Relaxed structures from a DFT study of the etch step (*Ge)(*GeH)(*Si)Si(OH) + H2O(g) + H2O(g) → (*GeH)(*Si)Si(OH)2 + *GeH + H2O(g) (H2O breaking the Si-Ge back bond, with a second H2O as the proton's relay) on Si0.5Ge0.5(100), with OH on each dimer's Si and H on its Ge, on alternate sides of the row

They can include metastable forms, forms that only their symmetry keeps from distorting, and reference structures, such as a clean host or a free molecule. Many lattices were held, and may come from another functional. Learned potentials proposed many of the starting structures, and made any amorphous part.

A slab (28 Ge, 28 H, 6 O and 28 Si atoms), relaxed in r2SCAN+rVV10 with the first 32 atoms held:
90
Lattice="11.0667 0 0 0 11.0667 0 0 0 27.5" pbc="T T F"
H 3.598 0.842 6.015
H 9.121 0.841 6.005
H 4.704 1.916 6.021
H 10.257 1.954 6.036
H 0.807 3.582 6.037
H 6.372 3.599 6.017
H 1.93 4.685 6.029
H 7.483 4.721 6.046
H 9.133 6.326 6.044
H 3.584 6.371 6
H 4.724 7.489 6.036
H 10.237 7.505 6.044
H 0.831 9.102 6.049
H 6.342 9.119 6.042
H 1.928 10.234 6.017
H 7.467 10.225 6.018
Ge 2.767 0 6.959
Ge 8.3 0 6.959
Si 0 2.767 6.959
Ge 5.533 2.767 6.959
Ge 2.767 5.533 6.959
Si 8.3 5.533 6.959
Si 0 8.3 6.959
Si 5.533 8.3 6.959
Si 1.383 1.383 8.343
Ge 6.917 1.383 8.343
Si 4.15 4.15 8.343
Ge 9.683 4.15 8.343
Si 1.383 6.917 8.343
Si 6.917 6.917 8.343
Ge 4.15 9.683 8.343
Ge 9.683 9.683 8.343
Si 2.722 2.812 9.672
Si 0.049 5.52 9.706
Ge 5.536 5.528 9.727
Ge 2.759 8.272 9.749
Si 8.252 8.304 9.687
Si 5.545 11.052 9.719
Ge 0.002 0.042 9.761
Ge 8.332 2.739 9.793
Ge 4.116 1.396 10.994
Ge 9.655 6.904 10.995
Si 1.37 4.135 11.128
Si 6.933 4.159 11.079
Si 1.4 9.698 11.062
Si 9.719 1.391 11.228
Ge 4.166 6.905 11.235
Ge 6.895 9.66 11.168
Ge 5.535 2.774 12.402
Si 8.275 5.542 12.377
Ge 11.048 8.33 12.378
Si 2.771 11.054 12.361
Si 0.044 2.767 12.556
Ge 2.738 5.471 12.635
Ge 8.333 11.05 12.626
Si 5.544 8.291 12.654
Si 1.44 1.289 13.803
Ge 9.64 4.213 13.844
Si 4.075 9.753 13.832
Si 6.986 6.828 13.872
Ge 1.306 6.991 13.931
Si 9.76 9.615 13.924
Ge 6.849 1.42 13.951
Ge 4.234 4.076 14.001
Si 5.018 0.4 15.114
Ge 3.265 2.131 15.131
Ge 7.726 3.375 15.123
Si 10.537 6.04 15.104
Ge 8.802 7.777 15.135
Ge 2.23 8.916 15.127
Si 0.465 10.627 15.074
Si 5.955 5.206 15.263
O 4.471 6.694 15.699
H 3.746 6.235 16.232
H 4.865 7.325 16.32
O 11.056 0.021 16.601
H 2.821 2.439 16.601
H 8.205 2.992 16.572
O 11.043 5.592 16.649
H 8.397 8.128 16.587
H 2.597 8.609 16.6
O 5.384 10.89 16.632
O 6.024 5.255 16.942
H 2.89 4.44 17.001
H 1.73 5.465 16.958
H 6.064 0.302 17.115
H 0.653 0.481 17.124
O 2.697 5.383 17.093
H 10.42 5.065 17.161
H 6.66 4.627 17.3

A slab (28 Ge, 28 H, 6 O and 28 Si atoms), relaxed in r2SCAN+rVV10 with the first 32 atoms held:
90
Lattice="11.0667 0 0 0 11.0667 0 0 0 27.5" pbc="T T F"
H 3.598 0.842 6.015
H 9.121 0.841 6.005
H 4.704 1.916 6.021
H 10.257 1.954 6.036
H 0.807 3.582 6.037
H 6.372 3.599 6.017
H 1.93 4.685 6.029
H 7.483 4.721 6.046
H 9.133 6.326 6.044
H 3.584 6.371 6
H 4.724 7.489 6.036
H 10.237 7.505 6.044
H 0.831 9.102 6.049
H 6.342 9.119 6.042
H 1.928 10.234 6.017
H 7.467 10.225 6.018
Ge 2.767 0 6.959
Ge 8.3 0 6.959
Si 0 2.767 6.959
Ge 5.533 2.767 6.959
Ge 2.767 5.533 6.959
Si 8.3 5.533 6.959
Si 0 8.3 6.959
Si 5.533 8.3 6.959
Si 1.383 1.383 8.343
Ge 6.917 1.383 8.343
Si 4.15 4.15 8.343
Ge 9.683 4.15 8.343
Si 1.383 6.917 8.343
Si 6.917 6.917 8.343
Ge 4.15 9.683 8.343
Ge 9.683 9.683 8.343
Si 2.726 2.806 9.665
Si 0.019 5.53 9.697
Ge 5.537 5.534 9.726
Ge 2.77 8.276 9.744
Si 8.253 8.296 9.7
Si 5.555 11.027 9.727
Ge 0.002 0.047 9.762
Ge 8.331 2.754 9.792
Ge 4.125 1.38 10.982
Ge 9.633 6.894 11.033
Si 1.416 9.705 11.048
Si 1.33 4.126 11.077
Si 6.944 4.186 11.085
Si 9.713 1.405 11.222
Ge 4.176 6.913 11.24
Ge 6.897 9.627 11.21
Ge 5.544 2.78 12.361
Ge 0.001 8.34 12.353
Si 2.787 11.049 12.363
Ge 2.657 5.495 12.537
Si 8.253 5.54 12.457
Ge 8.33 0.01 12.621
Si 0.05 2.769 12.553
Si 5.554 8.241 12.74
Si 1.469 1.303 13.801
Ge 4.081 4.027 13.817
Ge 6.827 1.449 13.939
Ge 9.691 4.232 13.871
Ge 1.31 7.002 13.919
Si 9.812 9.671 13.87
Si 4.102 9.77 13.854
Si 7.035 6.819 14.051
H 5.005 5.01 14.556
Si 5.01 0.445 15.134
Ge 3.258 2.173 15.147
Si 10.56 6.093 15.143
Ge 8.889 7.892 15.124
Ge 2.254 8.92 15.113
Si 0.493 10.648 15.065
Ge 7.94 3.188 15.239
Si 6.843 5.255 15.926
H 8.546 2.593 16.539
O 11.058 0.02 16.584
H 2.812 2.555 16.581
H 8.542 8.315 16.563
H 2.644 8.573 16.579
O 10.822 5.677 16.726
O 5.379 10.965 16.655
O 5.41 5.208 16.789
H 3.435 5.279 16.769
H 0.68 5.446 16.942
O 2.539 5.637 16.892
H 2.665 6.594 16.852
H 0.583 0.589 17.086
H 6.014 0.413 17.162
H 8.788 5.575 17.174
O 7.832 5.725 17.167
H 5.617 5.342 17.724

A slab (28 Ge, 28 H, 6 O and 28 Si atoms), relaxed in r2SCAN+rVV10 with the first 32 atoms held:
90
Lattice="11.0667 0 0 0 11.0667 0 0 0 27.5" pbc="T T F"
H 3.598 0.842 6.015
H 9.121 0.841 6.005
H 4.704 1.916 6.021
H 10.257 1.954 6.036
H 0.807 3.582 6.037
H 6.372 3.599 6.017
H 1.93 4.685 6.029
H 7.483 4.721 6.046
H 9.133 6.326 6.044
H 3.584 6.371 6
H 4.724 7.489 6.036
H 10.237 7.505 6.044
H 0.831 9.102 6.049
H 6.342 9.119 6.042
H 1.928 10.234 6.017
H 7.467 10.225 6.018
Ge 2.767 0 6.959
Ge 8.3 0 6.959
Si 0 2.767 6.959
Ge 5.533 2.767 6.959
Ge 2.767 5.533 6.959
Si 8.3 5.533 6.959
Si 0 8.3 6.959
Si 5.533 8.3 6.959
Si 1.383 1.383 8.343
Ge 6.917 1.383 8.343
Si 4.15 4.15 8.343
Ge 9.683 4.15 8.343
Si 1.383 6.917 8.343
Si 6.917 6.917 8.343
Ge 4.15 9.683 8.343
Ge 9.683 9.683 8.343
Si 2.717 2.811 9.673
Si 0.045 5.52 9.704
Ge 5.544 5.525 9.725
Ge 2.759 8.274 9.748
Si 8.251 8.305 9.691
Si 5.547 11.048 9.715
Ge 0.002 0.045 9.763
Ge 8.336 2.737 9.794
Ge 4.112 1.385 10.985
Ge 9.655 6.902 10.997
Si 1.354 4.13 11.129
Si 6.946 4.163 11.079
Si 1.398 9.7 11.062
Si 9.72 1.393 11.238
Ge 4.173 6.907 11.225
Ge 6.9 9.672 11.174
Ge 5.537 2.767 12.373
Si 8.285 5.54 12.392
Ge 11.043 8.334 12.373
Si 2.769 11.052 12.364
Si 0.028 2.773 12.582
Ge 2.727 5.482 12.605
Si 5.547 8.295 12.649
Ge 8.34 11.055 12.645
Si 1.445 1.29 13.809
Si 4.081 9.752 13.836
Ge 6.842 1.441 13.95
Ge 4.215 4.067 13.943
Ge 9.646 4.24 13.9
Si 6.993 6.843 13.872
Ge 1.294 6.983 13.912
Si 9.755 9.596 13.939
Si 5.009 0.42 15.098
Ge 3.258 2.155 15.143
Si 6.013 5.102 15.137
Ge 2.228 8.899 15.106
Si 0.466 10.622 15.073
Ge 7.754 3.347 15.194
Si 10.594 6.031 15.194
Ge 8.819 7.752 15.173
O 11.066 0.012 16.599
H 2.828 2.488 16.596
H 8.146 2.978 16.647
O 5.49 5.563 16.641
H 8.375 8.149 16.598
H 2.566 8.577 16.585
O 5.414 10.874 16.611
O 0.01 5.597 16.702
H 0.973 5.637 16.872
H 5.594 6.521 16.873
H 0.558 0.659 17.042
H 3.632 5.551 17.011
H 5.456 9.002 17.05
H 5.947 0.381 17.172
H 4.251 8.1 17.328
O 5.218 8.103 17.337
O 2.747 5.754 17.376
H 2.792 5.445 18.286

A slab (28 Ge, 28 H, 6 O and 28 Si atoms), relaxed in r2SCAN+rVV10 with the first 32 atoms held:
90
Lattice="11.0667 0 0 0 11.0667 0 0 0 27.5" pbc="T T F"
H 3.598 0.842 6.015
H 9.121 0.841 6.005
H 4.704 1.916 6.021
H 10.257 1.954 6.036
H 0.807 3.582 6.037
H 6.372 3.599 6.017
H 1.93 4.685 6.029
H 7.483 4.721 6.046
H 9.133 6.326 6.044
H 3.584 6.371 6
H 4.724 7.489 6.036
H 10.237 7.505 6.044
H 0.831 9.102 6.049
H 6.342 9.119 6.042
H 1.928 10.234 6.017
H 7.467 10.225 6.018
Ge 2.767 0 6.959
Ge 8.3 0 6.959
Si 0 2.767 6.959
Ge 5.533 2.767 6.959
Ge 2.767 5.533 6.959
Si 8.3 5.533 6.959
Si 0 8.3 6.959
Si 5.533 8.3 6.959
Si 1.383 1.383 8.343
Ge 6.917 1.383 8.343
Si 4.15 4.15 8.343
Ge 9.683 4.15 8.343
Si 1.383 6.917 8.343
Si 6.917 6.917 8.343
Ge 4.15 9.683 8.343
Ge 9.683 9.683 8.343
Si 2.717 2.814 9.673
Si 0.046 5.519 9.705
Ge 5.543 5.524 9.724
Ge 2.759 8.274 9.748
Si 8.252 8.304 9.69
Si 5.547 11.05 9.716
Ge 0.001 0.043 9.763
Ge 8.337 2.736 9.795
Ge 4.114 1.392 10.985
Ge 9.656 6.902 10.998
Si 1.358 4.132 11.132
Si 6.944 4.16 11.078
Si 1.396 9.697 11.062
Si 9.721 1.392 11.238
Ge 4.172 6.905 11.225
Ge 6.903 9.671 11.172
Ge 5.536 2.77 12.38
Si 8.282 5.539 12.388
Ge 11.049 8.327 12.38
Si 2.766 11.057 12.356
Si 0.03 2.772 12.58
Ge 2.729 5.483 12.615
Si 5.55 8.293 12.643
Ge 8.342 11.054 12.647
Si 1.447 1.293 13.81
Si 4.084 9.757 13.818
Ge 9.646 4.24 13.889
Si 6.994 6.843 13.872
Ge 1.294 6.977 13.931
Si 9.759 9.594 13.939
Ge 6.846 1.44 13.954
Ge 4.219 4.072 13.955
Si 5.006 0.417 15.092
Ge 3.26 2.155 15.147
Si 6.025 5.102 15.147
Ge 2.239 8.912 15.097
Si 0.467 10.626 15.075
Ge 7.763 3.348 15.194
Si 10.579 6.025 15.202
Ge 8.817 7.753 15.173
O 0.003 0.014 16.602
H 2.83 2.482 16.601
H 8.162 2.98 16.645
H 8.371 8.151 16.596
H 2.643 8.617 16.572
O 5.404 10.857 16.606
O 5.523 5.549 16.66
O 11.011 5.578 16.717
H 0.907 5.531 16.897
H 5.613 6.498 16.903
H 2.792 6.769 16.909
H 0.551 0.672 17.04
H 3.569 5.457 16.978
H 5.999 0.332 17.135
O 2.674 5.826 17.09
H 5.433 9.038 17.077
O 5.41 8.136 17.448
H 4.928 8.214 18.276

A slab (28 Ge, 28 H, 6 O and 28 Si atoms), relaxed in r2SCAN+rVV10 with the first 32 atoms held:
90
Lattice="11.0667 0 0 0 11.0667 0 0 0 27.5" pbc="T T F"
H 3.598 0.842 6.015
H 9.121 0.841 6.005
H 4.704 1.916 6.021
H 10.257 1.954 6.036
H 0.807 3.582 6.037
H 6.372 3.599 6.017
H 1.93 4.685 6.029
H 7.483 4.721 6.046
H 9.133 6.326 6.044
H 3.584 6.371 6
H 4.724 7.489 6.036
H 10.237 7.505 6.044
H 0.831 9.102 6.049
H 6.342 9.119 6.042
H 1.928 10.234 6.017
H 7.467 10.225 6.018
Ge 2.767 0 6.959
Ge 8.3 0 6.959
Si 0 2.767 6.959
Ge 5.533 2.767 6.959
Ge 2.767 5.533 6.959
Si 8.3 5.533 6.959
Si 0 8.3 6.959
Si 5.533 8.3 6.959
Si 1.383 1.383 8.343
Ge 6.917 1.383 8.343
Si 4.15 4.15 8.343
Ge 9.683 4.15 8.343
Si 1.383 6.917 8.343
Si 6.917 6.917 8.343
Ge 4.15 9.683 8.343
Ge 9.683 9.683 8.343
Si 2.722 2.813 9.672
Si 0.051 5.519 9.703
Ge 5.541 5.524 9.727
Ge 2.758 8.275 9.748
Si 8.253 8.302 9.688
Si 5.546 11.05 9.717
Ge 0.001 0.042 9.762
Ge 8.335 2.737 9.793
Ge 4.117 1.394 10.989
Ge 9.66 6.902 10.993
Si 1.371 4.14 11.13
Si 6.938 4.155 11.081
Si 1.395 9.698 11.063
Si 9.719 1.393 11.232
Ge 4.167 6.906 11.227
Ge 6.897 9.663 11.169
Ge 5.524 2.779 12.4
Si 8.277 5.546 12.376
Ge 11.05 8.323 12.38
Si 2.764 11.06 12.355
Si 0.044 2.774 12.56
Ge 2.737 5.486 12.634
Si 5.539 8.293 12.648
Ge 8.332 11.051 12.63
Si 1.45 1.304 13.803
Si 4.068 9.757 13.823
Ge 6.835 1.415 13.95
Ge 9.652 4.232 13.854
Si 6.985 6.837 13.868
Ge 1.309 6.995 13.944
Si 9.754 9.609 13.92
Ge 4.232 4.098 13.999
Si 4.996 0.403 15.108
Ge 3.262 2.16 15.147
Si 10.559 6.044 15.142
Ge 8.803 7.773 15.147
Ge 2.216 8.933 15.115
Si 0.456 10.641 15.055
Ge 7.791 3.31 15.156
Si 6.092 5.078 15.177
O 11.041 0.024 16.581
H 2.814 2.471 16.604
H 8.215 2.965 16.609
H 8.38 8.141 16.587
H 2.544 8.69 16.604
O 5.352 10.807 16.607
O 0.036 5.608 16.666
O 5.813 5.451 16.751
O 2.958 6.042 16.81
H 3.554 5.312 17.02
H 2.052 5.734 16.961
H 5.677 6.412 16.962
H 0.62 0.509 17.104
H 5.172 8.821 17.057
H 5.866 0.28 17.215
H 4.133 7.67 17.23
H 10.451 5.23 17.265
O 5.066 7.906 17.362

A slab (28 Ge, 28 H, 6 O and 28 Si atoms), relaxed in r2SCAN+rVV10 with the first 32 atoms held:
90
Lattice="11.0667 0 0 0 11.0667 0 0 0 27.5" pbc="T T F"
H 3.598 0.842 6.015
H 9.121 0.841 6.005
H 4.704 1.916 6.021
H 10.257 1.954 6.036
H 0.807 3.582 6.037
H 6.372 3.599 6.017
H 1.93 4.685 6.029
H 7.483 4.721 6.046
H 9.133 6.326 6.044
H 3.584 6.371 6
H 4.724 7.489 6.036
H 10.237 7.505 6.044
H 0.831 9.102 6.049
H 6.342 9.119 6.042
H 1.928 10.234 6.017
H 7.467 10.225 6.018
Ge 2.767 0 6.959
Ge 8.3 0 6.959
Si 0 2.767 6.959
Ge 5.533 2.767 6.959
Ge 2.767 5.533 6.959
Si 8.3 5.533 6.959
Si 0 8.3 6.959
Si 5.533 8.3 6.959
Si 1.383 1.383 8.343
Ge 6.917 1.383 8.343
Si 4.15 4.15 8.343
Ge 9.683 4.15 8.343
Si 1.383 6.917 8.343
Si 6.917 6.917 8.343
Ge 4.15 9.683 8.343
Ge 9.683 9.683 8.343
Si 2.722 2.809 9.675
Si 0.052 5.517 9.705
Ge 5.534 5.531 9.725
Ge 2.754 8.275 9.744
Si 8.255 8.304 9.689
Si 5.546 11.053 9.72
Ge 0.003 0.042 9.765
Ge 8.331 2.74 9.791
Ge 4.115 1.393 11
Ge 9.665 6.905 10.995
Si 1.363 4.128 11.133
Si 6.932 4.161 11.073
Si 1.4 9.695 11.067
Si 9.72 1.4 11.228
Ge 4.156 6.91 11.226
Ge 6.903 9.671 11.171
Ge 5.526 2.789 12.4
Si 8.277 5.544 12.365
Ge 11.052 8.326 12.39
Si 2.77 11.047 12.368
Ge 8.342 0.003 12.632
Si 0.036 2.766 12.575
Ge 2.722 5.481 12.628
Si 5.534 8.301 12.634
Si 1.442 1.28 13.814
Si 6.974 6.843 13.834
Si 4.087 9.753 13.841
Ge 6.84 1.435 13.949
Ge 9.637 4.236 13.864
Si 9.768 9.628 13.927
Ge 4.222 4.105 13.998
Ge 1.298 6.981 13.958
Si 5.015 0.416 15.116
Ge 3.274 2.143 15.114
Si 10.496 6.084 15.134
Ge 8.759 7.81 15.115
Ge 2.267 8.884 15.145
Si 0.493 10.6 15.096
Ge 7.76 3.345 15.169
Si 6.054 5.134 15.175
H 2.861 2.368 16.596
H 8.2 2.988 16.616
H 8.353 8.149 16.565
H 2.669 8.545 16.599
O 5.35 10.945 16.648
O 0.019 11.036 16.629
O 5.753 5.731 16.662
O 10.875 5.711 16.732
H 0.719 0.241 17.231
H 5.809 0.491 17.23
H 5.218 5.204 17.313
H 10.11 5.581 17.304
H 1.689 3.445 17.531
H 1.143 4.874 17.583
O 1.702 4.242 18.077
H 3.379 4.418 18.318
O 4.359 4.359 18.436
H 4.53 4.688 19.323

A slab (28 Ge, 26 H, 5 O and 28 Si atoms), relaxed in r2SCAN+rVV10 with the first 32 atoms held:
87
Lattice="11.0667 0 0 0 11.0667 0 0 0 27.5" pbc="T T F"
H 3.598 0.842 6.015
H 9.121 0.841 6.005
H 4.704 1.916 6.021
H 10.257 1.954 6.036
H 0.807 3.582 6.037
H 6.372 3.599 6.017
H 1.93 4.685 6.029
H 7.483 4.721 6.046
H 9.133 6.326 6.044
H 3.584 6.371 6
H 4.724 7.489 6.036
H 10.237 7.505 6.044
H 0.831 9.102 6.049
H 6.342 9.119 6.042
H 1.928 10.234 6.017
H 7.467 10.225 6.018
Ge 2.767 0 6.959
Ge 8.3 0 6.959
Si 0 2.767 6.959
Ge 5.533 2.767 6.959
Ge 2.767 5.533 6.959
Si 8.3 5.533 6.959
Si 0 8.3 6.959
Si 5.533 8.3 6.959
Si 1.383 1.383 8.343
Ge 6.917 1.383 8.343
Si 4.15 4.15 8.343
Ge 9.683 4.15 8.343
Si 1.383 6.917 8.343
Si 6.917 6.917 8.343
Ge 4.15 9.683 8.343
Ge 9.683 9.683 8.343
Si 2.726 2.805 9.666
Si 0.019 5.53 9.697
Ge 5.537 5.535 9.726
Ge 2.77 8.277 9.744
Si 8.254 8.296 9.701
Si 5.555 11.027 9.726
Ge 0.003 0.045 9.764
Ge 8.331 2.756 9.791
Ge 4.123 1.376 10.981
Ge 9.635 6.894 11.035
Si 1.332 4.129 11.078
Si 6.943 4.185 11.083
Si 1.416 9.702 11.054
Si 9.716 1.411 11.22
Ge 4.177 6.917 11.239
Ge 6.898 9.629 11.21
Ge 5.541 2.778 12.355
Ge 0.001 8.337 12.364
Si 2.788 11.047 12.368
Ge 2.662 5.495 12.535
Si 8.25 5.541 12.456
Ge 8.334 0.016 12.616
Si 0.056 2.769 12.556
Si 5.554 8.245 12.74
Si 1.479 1.308 13.808
Ge 4.096 4.037 13.815
Ge 6.828 1.451 13.934
Ge 9.677 4.217 13.871
Ge 1.321 6.999 13.931
Si 9.82 9.687 13.869
Si 4.1 9.768 13.861
Si 7.031 6.82 14.045
H 5.026 5.033 14.521
Si 5.011 0.45 15.132
Ge 3.268 2.189 15.15
Si 10.539 6.09 15.111
Ge 8.884 7.908 15.102
Ge 2.265 8.91 15.137
Si 0.509 10.647 15.069
Ge 7.924 3.193 15.246
Si 6.835 5.267 15.928
H 8.539 2.592 16.539
O 0.008 0.015 16.593
H 2.817 2.562 16.584
H 8.55 8.31 16.552
H 2.644 8.554 16.595
O 5.399 5.218 16.745
O 10.739 5.569 16.698
O 5.384 10.972 16.654
H 0.566 0.642 17.062
H 8.8 5.568 17.108
H 5.983 0.449 17.174
O 7.844 5.728 17.155
H 0.119 6.187 17.286
H 5.552 5.357 17.687

A slab (28 Ge, 26 H, 5 O and 28 Si atoms), relaxed in r2SCAN+rVV10 with the first 32 atoms held:
87
Lattice="11.0667 0 0 0 11.0667 0 0 0 27.5" pbc="T T F"
H 3.598 0.842 6.015
H 9.121 0.841 6.005
H 4.704 1.916 6.021
H 10.257 1.954 6.036
H 0.807 3.582 6.037
H 6.372 3.599 6.017
H 1.93 4.685 6.029
H 7.483 4.721 6.046
H 9.133 6.326 6.044
H 3.584 6.371 6
H 4.724 7.489 6.036
H 10.237 7.505 6.044
H 0.831 9.102 6.049
H 6.342 9.119 6.042
H 1.928 10.234 6.017
H 7.467 10.225 6.018
Ge 2.767 0 6.959
Ge 8.3 0 6.959
Si 0 2.767 6.959
Ge 5.533 2.767 6.959
Ge 2.767 5.533 6.959
Si 8.3 5.533 6.959
Si 0 8.3 6.959
Si 5.533 8.3 6.959
Si 1.383 1.383 8.343
Ge 6.917 1.383 8.343
Si 4.15 4.15 8.343
Ge 9.683 4.15 8.343
Si 1.383 6.917 8.343
Si 6.917 6.917 8.343
Ge 4.15 9.683 8.343
Ge 9.683 9.683 8.343
Si 2.726 2.806 9.666
Si 0.021 5.529 9.698
Ge 5.537 5.535 9.726
Ge 2.768 8.278 9.744
Si 8.255 8.296 9.701
Si 5.556 11.026 9.725
Ge 0.003 0.044 9.764
Ge 8.331 2.755 9.791
Ge 4.123 1.375 10.978
Ge 9.639 6.896 11.035
Si 1.332 4.129 11.081
Si 6.943 4.184 11.081
Si 1.414 9.701 11.058
Si 9.718 1.411 11.219
Ge 4.174 6.917 11.237
Ge 6.9 9.632 11.209
Ge 5.541 2.777 12.352
Si 8.257 5.536 12.448
Ge 0.007 8.332 12.373
Si 2.787 11.049 12.367
Ge 2.656 5.502 12.54
Ge 8.332 0.022 12.618
Si 0.053 2.77 12.558
Si 5.548 8.252 12.733
Si 1.478 1.309 13.807
Ge 4.088 4.032 13.807
Ge 6.826 1.456 13.938
Ge 9.69 4.233 13.873
Si 9.827 9.701 13.871
Si 4.096 9.77 13.861
Si 7.034 6.828 14.021
Ge 1.32 6.999 13.951
H 5.037 5.02 14.505
Si 5.008 0.451 15.13
Ge 8.906 7.894 15.072
Ge 2.27 8.909 15.148
Si 0.519 10.647 15.077
Ge 3.266 2.19 15.151
Ge 7.936 3.199 15.237
Si 10.565 6.08 15.161
Si 6.805 5.259 15.873
H 8.528 2.616 16.55
H 8.522 8.306 16.527
O 0.006 0.021 16.594
H 2.819 2.566 16.583
H 2.66 8.562 16.602
O 5.384 5.211 16.72
O 10.92 5.662 16.72
O 5.387 10.971 16.652
O 7.943 5.688 17.037
H 0.614 0.561 17.11
H 5.958 0.471 17.18
H 10.126 5.388 17.201
H 7.992 6.632 17.245
H 5.525 5.265 17.671

A slab (28 Ge, 26 H, 5 O and 28 Si atoms), relaxed in r2SCAN+rVV10 with the first 32 atoms held:
87
Lattice="11.0667 0 0 0 11.0667 0 0 0 27.5" pbc="T T F"
H 3.598 0.842 6.015
H 9.121 0.841 6.006
H 4.704 1.916 6.021
H 10.257 1.954 6.036
H 0.807 3.582 6.037
H 6.372 3.599 6.017
H 1.93 4.685 6.029
H 7.483 4.721 6.046
H 9.133 6.326 6.044
H 3.584 6.371 6
H 4.724 7.488 6.036
H 10.237 7.505 6.044
H 0.831 9.102 6.049
H 6.342 9.119 6.042
H 1.928 10.234 6.017
H 7.467 10.225 6.018
Ge 2.767 0 6.959
Ge 8.3 0 6.959
Si 0 2.767 6.959
Ge 5.533 2.767 6.959
Ge 2.767 5.533 6.959
Si 8.3 5.533 6.959
Si 0 8.3 6.959
Si 5.533 8.3 6.959
Si 1.383 1.383 8.343
Ge 6.917 1.383 8.343
Si 4.15 4.15 8.343
Ge 9.683 4.15 8.343
Si 1.383 6.917 8.343
Si 6.917 6.917 8.343
Ge 4.15 9.683 8.343
Ge 9.683 9.683 8.343
Si 2.726 2.805 9.667
Si 0.019 5.529 9.696
Ge 5.536 5.535 9.727
Ge 2.768 8.278 9.745
Si 8.256 8.295 9.702
Si 5.557 11.026 9.726
Ge 0.002 0.044 9.765
Ge 8.331 2.755 9.792
Ge 4.124 1.375 10.981
Ge 9.639 6.894 11.036
Si 1.328 4.127 11.077
Si 6.947 4.188 11.083
Si 1.414 9.701 11.057
Si 9.715 1.409 11.221
Ge 4.176 6.92 11.239
Ge 6.901 9.631 11.209
Ge 5.551 2.772 12.353
Ge 0.002 8.334 12.371
Si 2.787 11.047 12.369
Ge 2.646 5.51 12.533
Si 8.259 5.538 12.455
Ge 8.333 0.016 12.621
Si 0.048 2.771 12.558
Si 5.554 8.249 12.737
Si 1.464 1.299 13.804
Ge 4.067 4.017 13.786
Ge 6.829 1.451 13.944
Ge 9.692 4.235 13.881
Ge 1.31 7 13.949
Si 9.814 9.681 13.877
Si 4.097 9.767 13.862
Si 7.036 6.824 14.033
H 4.999 4.998 14.533
Si 5.007 0.447 15.134
Ge 3.253 2.174 15.142
Ge 8.893 7.891 15.11
Ge 2.267 8.908 15.145
Si 0.504 10.638 15.075
Ge 7.944 3.187 15.243
Si 10.561 6.088 15.173
Si 6.828 5.253 15.9
H 8.537 2.592 16.547
H 4.633 5.21 16.461
H 8.514 8.329 16.545
O 11.058 0.014 16.59
H 2.814 2.577 16.573
H 2.66 8.557 16.598
O 10.946 5.666 16.723
O 5.371 10.972 16.659
O 5.498 5.286 16.874
O 7.997 5.66 17.024
H 0.603 0.534 17.12
H 5.9 0.488 17.212
H 10.148 5.455 17.229
H 7.723 6.347 17.645

A slab (28 Ge, 26 H, 5 O and 28 Si atoms), relaxed in r2SCAN+rVV10 with the first 32 atoms held:
87
Lattice="11.0667 0 0 0 11.0667 0 0 0 27.5" pbc="T T F"
H 3.598 0.842 6.015
H 9.121 0.841 6.005
H 4.704 1.916 6.021
H 10.257 1.954 6.036
H 0.807 3.582 6.037
H 6.372 3.599 6.017
H 1.93 4.685 6.029
H 7.483 4.721 6.046
H 9.133 6.326 6.044
H 3.584 6.371 6
H 4.724 7.489 6.036
H 10.237 7.505 6.044
H 0.831 9.102 6.049
H 6.342 9.119 6.042
H 1.928 10.234 6.017
H 7.467 10.225 6.018
Ge 2.767 0 6.959
Ge 8.3 0 6.959
Si 0 2.767 6.959
Ge 5.533 2.767 6.959
Ge 2.767 5.533 6.959
Si 8.3 5.533 6.959
Si 0 8.3 6.959
Si 5.533 8.3 6.959
Si 1.383 1.383 8.343
Ge 6.917 1.383 8.343
Si 4.15 4.15 8.343
Ge 9.683 4.15 8.343
Si 1.383 6.917 8.343
Si 6.917 6.917 8.343
Ge 4.15 9.683 8.343
Ge 9.683 9.683 8.343
Si 2.727 2.806 9.665
Si 0.019 5.53 9.697
Ge 5.536 5.536 9.727
Ge 2.769 8.277 9.744
Si 8.255 8.297 9.701
Si 5.557 11.025 9.725
Ge 0.003 0.043 9.764
Ge 8.331 2.755 9.791
Ge 4.124 1.375 10.976
Ge 9.635 6.894 11.036
Si 1.331 4.129 11.076
Si 6.943 4.186 11.081
Si 1.416 9.701 11.055
Si 9.715 1.407 11.219
Ge 4.176 6.92 11.241
Ge 6.9 9.629 11.211
Ge 5.543 2.775 12.35
Ge 0.003 8.334 12.368
Si 2.79 11.048 12.365
Si 0.054 2.767 12.55
Ge 2.656 5.498 12.536
Si 8.248 5.543 12.454
Ge 8.334 0.015 12.622
Si 5.556 8.247 12.74
Si 1.477 1.305 13.801
Ge 4.096 4.038 13.803
Ge 6.833 1.459 13.938
Ge 9.685 4.227 13.862
Ge 1.323 7.001 13.944
Si 9.822 9.684 13.876
Si 4.102 9.773 13.86
Si 7.029 6.82 14.049
H 5.032 5.029 14.505
Si 5.012 0.456 15.131
Ge 3.266 2.193 15.138
Si 10.53 6.104 15.124
Ge 8.877 7.912 15.117
Ge 2.274 8.912 15.142
Si 0.516 10.644 15.071
Ge 7.932 3.208 15.242
Si 6.821 5.27 15.935
H 8.549 2.6 16.533
O 0.014 0.024 16.591
H 2.809 2.573 16.57
H 8.539 8.313 16.565
H 2.657 8.558 16.596
O 5.373 5.188 16.727
O 10.678 5.709 16.75
O 5.377 10.983 16.657
H 0.164 4.95 16.964
H 8.761 5.664 17.149
H 0.683 0.421 17.158
H 5.993 0.45 17.169
O 7.794 5.75 17.179
H 5.499 5.359 17.668
